Relaxed structures from a DFT study of BCl3 adsorbed on bare Cu(111)

They can include metastable forms and reference structures, such as a clean host or a free molecule. Learned potentials proposed many of the starting structures, and made any amorphous part.

A slab (BCl3Cu64), relaxed in r2SCAN+rVV10 with the first 32 atoms held:
68
Lattice="10.07 0 0 -5.035 8.7209 0 0 0 27" pbc="T T F"
Cu 0 1.454 5
Cu 2.518 1.454 5
Cu 5.035 1.454 5
Cu 7.553 1.454 5
Cu -1.259 3.634 5
Cu 1.259 3.634 5
Cu 3.776 3.634 5
Cu 6.294 3.634 5
Cu -2.518 5.814 5
Cu 0 5.814 5
Cu 2.518 5.814 5
Cu 5.035 5.814 5
Cu -3.776 7.994 5
Cu -1.259 7.994 5
Cu 1.259 7.994 5
Cu 3.776 7.994 5
Cu 1.259 0.727 7.056
Cu 3.776 0.727 7.056
Cu 6.294 0.727 7.056
Cu 8.811 0.727 7.056
Cu 0 2.907 7.056
Cu 2.518 2.907 7.056
Cu 5.035 2.907 7.056
Cu 7.553 2.907 7.056
Cu -1.259 5.087 7.056
Cu 1.259 5.087 7.056
Cu 3.776 5.087 7.056
Cu 6.294 5.087 7.056
Cu -2.518 7.267 7.056
Cu 0 7.267 7.056
Cu 2.518 7.267 7.056
Cu 5.035 7.267 7.056
Cu 2.492 0.01 9.121
Cu 4.987 0.014 9.111
Cu 7.518 0.024 9.086
Cu 10.033 0.023 9.084
Cu 1.224 2.195 9.087
Cu 3.739 2.202 9.091
Cu 6.257 2.2 9.088
Cu 8.777 2.218 9.119
Cu -0.045 4.37 9.085
Cu 2.479 4.397 9.109
Cu 5 4.383 9.09
Cu 7.529 4.374 9.11
Cu -1.304 6.576 9.081
Cu 1.234 6.563 9.085
Cu 3.724 6.56 9.118
Cu 6.252 6.562 9.09
Cu -0.053 5.84 11.034
Cu -0.039 1.47 11.121
Cu 2.475 1.478 11.12
Cu 4.989 1.492 11.117
Cu 7.505 1.486 11.118
Cu 1.227 3.629 11.089
Cu 3.739 3.654 11.119
Cu 6.234 3.653 11.117
Cu -2.595 5.844 11.093
Cu 4.985 5.839 11.121
Cu -3.84 8.021 11.119
Cu 3.737 8.035 11.118
Cu 1.236 8.051 11.097
Cu -1.303 3.657 11.218
Cu 2.47 5.845 11.206
Cu -1.303 8.017 11.216
B -0.158 5.888 13.066
Cl 1.627 5.85 13.636
Cl -1.064 4.367 13.655
Cl -0.996 7.438 13.672

A slab (BCl3Cu64), relaxed in r2SCAN+rVV10 with the first 32 atoms held:
68
Lattice="10.07 0 0 -5.035 8.7209 0 0 0 27" pbc="T T F"
Cu 0 1.454 5
Cu 2.518 1.454 5
Cu 5.035 1.454 5
Cu 7.553 1.454 5
Cu -1.259 3.634 5
Cu 1.259 3.634 5
Cu 3.776 3.634 5
Cu 6.294 3.634 5
Cu -2.518 5.814 5
Cu 0 5.814 5
Cu 2.518 5.814 5
Cu 5.035 5.814 5
Cu -3.776 7.994 5
Cu -1.259 7.994 5
Cu 1.259 7.994 5
Cu 3.776 7.994 5
Cu 1.259 0.727 7.056
Cu 3.776 0.727 7.056
Cu 6.294 0.727 7.056
Cu 8.811 0.727 7.056
Cu 0 2.907 7.056
Cu 2.518 2.907 7.056
Cu 5.035 2.907 7.056
Cu 7.553 2.907 7.056
Cu -1.259 5.087 7.056
Cu 1.259 5.087 7.056
Cu 3.776 5.087 7.056
Cu 6.294 5.087 7.056
Cu -2.518 7.267 7.056
Cu 0 7.267 7.056
Cu 2.518 7.267 7.056
Cu 5.035 7.267 7.056
Cu 2.479 0.021 9.094
Cu 4.997 0.021 9.097
Cu 7.516 0.021 9.095
Cu 10.033 0.021 9.095
Cu 1.222 2.202 9.098
Cu 3.739 2.202 9.097
Cu 6.256 2.202 9.097
Cu 8.773 2.202 9.099
Cu -0.038 4.383 9.106
Cu 2.48 4.381 9.098
Cu 4.998 4.384 9.094
Cu 7.515 4.382 9.098
Cu -1.296 6.563 9.098
Cu 1.221 6.563 9.098
Cu 3.74 6.563 9.095
Cu 6.255 6.563 9.095
Cu -0.047 1.476 11.122
Cu 2.472 1.478 11.124
Cu 4.987 1.481 11.131
Cu 7.502 1.478 11.125
Cu -1.311 3.66 11.133
Cu 1.215 3.659 11.132
Cu 3.733 3.661 11.124
Cu 6.241 3.661 11.124
Cu -2.57 5.845 11.121
Cu -0.048 5.847 11.132
Cu 2.475 5.844 11.122
Cu 4.987 5.842 11.128
Cu -3.824 8.022 11.127
Cu -1.308 8.027 11.124
Cu 1.213 8.026 11.124
Cu 3.729 8.022 11.128
Cl -1.564 3.549 14.305
Cl 1.454 3.532 14.314
B -0.05 4.412 14.292
Cl -0.039 6.155 14.304

A slab (BCl3Cu64), relaxed in rev-vdW-DF2 with the first 32 atoms held:
68
Lattice="10.204 0 0 -5.102 8.8369 0 0 0 27.3591" pbc="T T F"
Cu 0 1.473 5.066
Cu 2.551 1.473 5.066
Cu 5.102 1.473 5.066
Cu 7.653 1.473 5.066
Cu -1.276 3.682 5.066
Cu 1.276 3.682 5.066
Cu 3.826 3.682 5.066
Cu 6.378 3.682 5.066
Cu -2.551 5.891 5.066
Cu 0 5.891 5.066
Cu 2.551 5.891 5.066
Cu 5.102 5.891 5.066
Cu -3.826 8.1 5.066
Cu -1.276 8.1 5.066
Cu 1.276 8.1 5.066
Cu 3.826 8.1 5.066
Cu 1.276 0.737 7.15
Cu 3.826 0.737 7.15
Cu 6.378 0.737 7.15
Cu 8.928 0.737 7.15
Cu 0 2.946 7.15
Cu 2.551 2.946 7.15
Cu 5.102 2.946 7.15
Cu 7.653 2.946 7.15
Cu -1.276 5.155 7.15
Cu 1.276 5.155 7.15
Cu 3.826 5.155 7.15
Cu 6.378 5.155 7.15
Cu -2.551 7.364 7.15
Cu 0 7.364 7.15
Cu 2.552 7.364 7.15
Cu 5.102 7.364 7.15
Cu 2.533 0.008 9.229
Cu 5.058 0.013 9.226
Cu 7.62 0.019 9.199
Cu 10.171 0.019 9.198
Cu 1.239 2.226 9.201
Cu 3.795 2.224 9.21
Cu 6.348 2.226 9.199
Cu 8.896 2.228 9.199
Cu 2.519 4.437 9.209
Cu 5.073 4.438 9.21
Cu 7.62 4.45 9.226
Cu -0.034 4.452 9.225
Cu 1.23 6.641 9.225
Cu 6.361 6.639 9.229
Cu 3.794 6.651 9.201
Cu -1.31 6.648 9.271
Cu 2.503 1.51 11.248
Cu 5.065 1.51 11.248
Cu -1.317 3.665 11.239
Cu 1.24 3.695 11.249
Cu 6.326 3.695 11.249
Cu 2.522 5.915 11.249
Cu 5.046 5.914 11.248
Cu -3.908 8.147 11.241
Cu 1.27 8.145 11.239
Cu -0.045 1.497 11.265
Cu 7.609 1.498 11.265
Cu 3.785 3.706 11.271
Cu 3.783 8.128 11.265
Cu -2.59 5.92 11.368
Cu -0.052 5.921 11.362
Cu -1.319 8.12 11.368
B -1.32 6.653 13.213
Cl -2.844 5.768 13.832
Cl 0.207 5.771 13.834
Cl -1.315 8.416 13.831

A slab (BCl3Cu64), relaxed in vdW-DF2 with the first 32 atoms held:
68
Lattice="10.6168 0 0 -5.3084 9.1944 0 0 0 28.4661" pbc="T T F"
Cu 0 1.533 5.271
Cu 2.655 1.533 5.271
Cu 5.308 1.533 5.271
Cu 7.963 1.533 5.271
Cu -1.327 3.831 5.271
Cu 1.327 3.831 5.271
Cu 3.981 3.831 5.271
Cu 6.636 3.831 5.271
Cu -2.655 6.13 5.271
Cu 0 6.13 5.271
Cu 2.655 6.13 5.271
Cu 5.308 6.13 5.271
Cu -3.981 8.428 5.271
Cu -1.327 8.428 5.271
Cu 1.327 8.428 5.271
Cu 3.981 8.428 5.271
Cu 1.327 0.766 7.439
Cu 3.981 0.766 7.439
Cu 6.636 0.766 7.439
Cu 9.289 0.766 7.439
Cu 0 3.065 7.439
Cu 2.655 3.065 7.439
Cu 5.308 3.065 7.439
Cu 7.963 3.065 7.439
Cu -1.327 5.363 7.439
Cu 1.327 5.363 7.439
Cu 3.981 5.363 7.439
Cu 6.636 5.363 7.439
Cu -2.655 7.662 7.439
Cu 0 7.662 7.439
Cu 2.655 7.662 7.439
Cu 5.308 7.662 7.439
Cu 2.63 0.015 9.586
Cu 5.287 0.015 9.586
Cu 7.94 0.014 9.588
Cu 10.592 0.014 9.588
Cu 1.303 2.312 9.587
Cu 3.958 2.312 9.589
Cu 6.613 2.312 9.588
Cu 9.267 2.311 9.588
Cu -0.023 4.609 9.587
Cu 2.631 4.61 9.589
Cu 5.285 4.611 9.589
Cu 7.939 4.609 9.587
Cu -1.35 6.909 9.586
Cu 1.305 6.91 9.587
Cu 3.958 6.91 9.588
Cu 6.611 6.91 9.587
Cu -0.023 1.546 11.745
Cu 2.63 1.548 11.741
Cu 5.285 1.547 11.742
Cu 7.939 1.546 11.745
Cu -1.35 3.843 11.739
Cu 1.304 3.843 11.742
Cu 3.958 3.845 11.746
Cu 6.611 3.844 11.742
Cu -2.68 6.143 11.732
Cu -0.022 6.142 11.733
Cu 2.632 6.143 11.742
Cu 5.283 6.143 11.742
Cu -4.007 8.443 11.739
Cu -1.351 8.444 11.732
Cu 1.305 8.442 11.739
Cu 3.958 8.442 11.745
Cl 0.156 6.049 15.404
Cl -2.893 6.051 15.402
B -1.368 6.93 15.407
Cl -1.367 8.69 15.402
